Relaxed structures: Fd-3m LuRh2(111) on Fm-3m Ag(111)

1 cell of LuRh2(111) on 3 of Ag(111), with [1-10] along [1-21]; the film is strained by −4.3% and −4.3% in the plane and +3.7% along its normal. The learned potential PET-MAD placed the film on the substrate, for up to three pairs of terminations. DFT then relaxed up to 6 Å on each side of the interface, with the rest of the substrate held and the rest of the film rigid, and the same atoms of each slab alone.

The interface (15 Ag, 6 Lu and 12 Rh atoms), relaxed in r2SCAN+rVV10:
33
Lattice="0 5.0002 0 -4.3303 -2.5001 0 0 0 38.4" pbc="T T F"
Ag -4.329 -0.834 7.613
Ag -2.886 1.666 7.613
Ag -1.442 4.166 7.613
Ag -2.886 -0.004 9.972
Ag -4.329 2.496 9.972
Ag -1.442 2.496 9.972
Ag -2.887 -1.667 12.322
Ag -1.443 0.833 12.322
Ag 0 3.334 12.322
Ag -4.287 -0.83 14.674
Ag -1.451 -0.826 14.678
Ag -2.874 1.625 14.671
Ag -4.31 2.488 16.926
Ag -1.43 2.487 16.919
Ag -2.871 -0.009 17.531
Rh -0.71 1.248 19.322
Rh -0.707 3.732 19.318
Rh -2.857 2.492 19.355
Lu -2.875 -0.012 20.703
Rh -4.327 2.493 21.486
Lu -1.433 2.489 22.036
Rh -3.593 1.225 23.647
Rh -3.596 -1.26 23.669
Rh -1.436 -0.02 23.686
Lu -1.438 2.489 25.275
Rh -2.881 -0.01 25.873
Lu -4.325 2.488 26.379
Rh -2.149 1.238 28.064
Rh -0.001 2.487 28.063
Rh -2.158 3.724 28.055
Lu -4.326 2.48 29.524
Rh -1.441 2.485 30.312
Lu -2.884 -0.016 30.76

The strained slab of Fd-3m LuRh2(111) alone (6 Lu and 12 Rh atoms), relaxed in r2SCAN+rVV10:
18
Lattice="0 5.0002 0 -4.3303 -2.5001 0 0 0 25.6" pbc="T T F"
Rh -0.714 1.237 7.084
Rh -2.864 2.484 7.117
Rh -0.71 3.729 7.101
Lu -2.881 -0.019 8.369
Rh -0.004 4.986 9.255
Lu -1.431 2.487 9.74
Rh -3.581 -1.251 11.395
Rh -3.58 1.224 11.395
Rh -1.424 -0.013 11.457
Lu -1.437 2.49 13.026
Rh -2.88 -0.009 13.624
Lu -4.323 2.489 14.13
Rh -4.33 -0.012 15.814
Rh -2.148 1.239 15.815
Rh -2.156 3.725 15.806
Lu -4.324 2.481 17.275
Rh -1.44 2.486 18.063
Lu -2.882 -0.014 18.511

The interface (15 Ag, 6 Lu and 12 Rh atoms), relaxed in r2SCAN+rVV10:
33
Lattice="0 5.0002 0 -4.3303 -2.5001 0 0 0 36" pbc="T T F"
Ag -4.329 -0.834 6.553
Ag -2.886 1.666 6.553
Ag -1.442 4.166 6.553
Ag -2.886 -0.004 8.912
Ag -4.329 2.496 8.912
Ag -1.442 2.496 8.912
Ag -2.887 -1.667 11.262
Ag -1.443 0.833 11.262
Ag 0 3.334 11.262
Ag -4.316 -0.847 13.614
Ag -1.455 -0.839 13.62
Ag -2.881 1.678 13.617
Ag -2.862 0.066 15.991
Ag -1.363 2.44 15.991
Ag -0.051 4.957 15.989
Lu -2.862 3.325 18.234
Rh -4.329 0.823 18.369
Lu -1.421 0.824 19.193
Rh -3.589 -0.418 20.693
Rh -3.582 2.076 20.695
Rh -1.402 3.332 20.768
Lu -1.439 0.826 22.395
Rh -2.898 3.323 22.919
Lu -0.006 3.324 23.531
Rh -2.173 -0.436 25.149
Rh -2.173 2.072 25.145
Rh -4.328 -1.683 25.151
Lu -0.007 3.317 26.827
Rh -1.45 0.817 27.311
Lu -2.893 3.318 28.133
Rh -0.719 2.081 29.437
Rh -2.895 0.82 29.455
Rh -0.724 4.567 29.456

The strained slab of Fd-3m LuRh2(111) alone (6 Lu and 12 Rh atoms), relaxed in r2SCAN+rVV10:
18
Lattice="0 5.0002 0 -4.3303 -2.5001 0 0 0 25.6" pbc="T T F"
Lu -2.856 3.309 6.986
Rh -0.048 3.342 7.508
Lu -1.379 0.802 8.317
Rh -3.501 -0.482 9.627
Rh -3.5 2.029 9.763
Rh -1.31 3.294 9.948
Lu -1.414 0.813 11.496
Rh -2.915 -1.669 11.989
Lu -0.006 3.326 12.614
Rh -4.329 -1.681 14.234
Rh -2.173 -0.434 14.232
Rh -2.174 2.074 14.227
Lu -0.008 3.319 15.909
Rh -1.45 0.819 16.394
Lu -2.894 3.321 17.216
Rh -2.896 0.822 18.538
Rh -0.719 2.083 18.52
Rh -0.724 4.569 18.538

The interface (15 Ag, 6 Lu and 12 Rh atoms), relaxed in r2SCAN+rVV10:
33
Lattice="0 5.0002 0 -4.3303 -2.5001 0 0 0 38.4" pbc="T T F"
Ag -4.329 -0.834 7.172
Ag -2.886 1.666 7.172
Ag -1.442 4.166 7.172
Ag -2.886 -0.004 9.531
Ag -4.329 2.496 9.531
Ag -1.442 2.496 9.531
Ag -2.887 -1.667 11.881
Ag -1.443 0.833 11.881
Ag 0 3.334 11.881
Ag -1.528 -0.869 14.222
Ag -2.8 1.63 14.22
Ag -0.001 1.784 14.255
Ag -4.317 2.491 16.228
Ag -1.434 2.528 17.15
Ag -2.883 0.019 17.384
Lu -4.308 -2.487 18.85
Rh -2.127 3.738 19.965
Rh -2.166 1.238 20.34
Rh -4.284 -0.005 20.41
Lu -0.082 0.1 21.956
Rh -1.574 2.668 22.427
Lu -2.994 0.133 23.081
Rh -0.855 1.421 24.653
Rh -3.019 2.672 24.652
Rh -0.853 3.921 24.654
Lu -3.022 0.168 26.295
Rh -0.133 0.17 26.857
Lu -1.579 2.667 27.465
Rh -1.582 0.15 29.046
Rh -3.756 -1.08 29.062
Rh -3.736 1.42 29.052
Lu -1.58 2.664 30.743
Rh -3.016 0.168 31.208

The strained slab of Fd-3m LuRh2(111) alone (6 Lu and 12 Rh atoms), relaxed in r2SCAN+rVV10:
18
Lattice="0 5.0002 0 -4.3303 -2.5001 0 0 0 25.6" pbc="T T F"
Lu -0.037 -0.009 6.612
Rh -2.209 3.715 7.771
Rh -4.301 0.063 8.181
Rh -2.132 1.211 8.185
Lu -0.041 0.111 9.753
Rh -1.529 2.677 10.242
Lu -2.949 0.146 10.905
Rh -0.808 1.434 12.466
Rh -2.971 2.684 12.465
Rh -0.805 3.934 12.466
Lu -2.975 0.18 14.108
Rh -0.085 0.183 14.669
Lu -1.532 2.68 15.278
Rh -3.708 -1.067 16.875
Rh -1.535 0.162 16.858
Rh -3.689 1.433 16.865
Lu -1.532 2.677 18.555
Rh -2.968 0.181 19.02
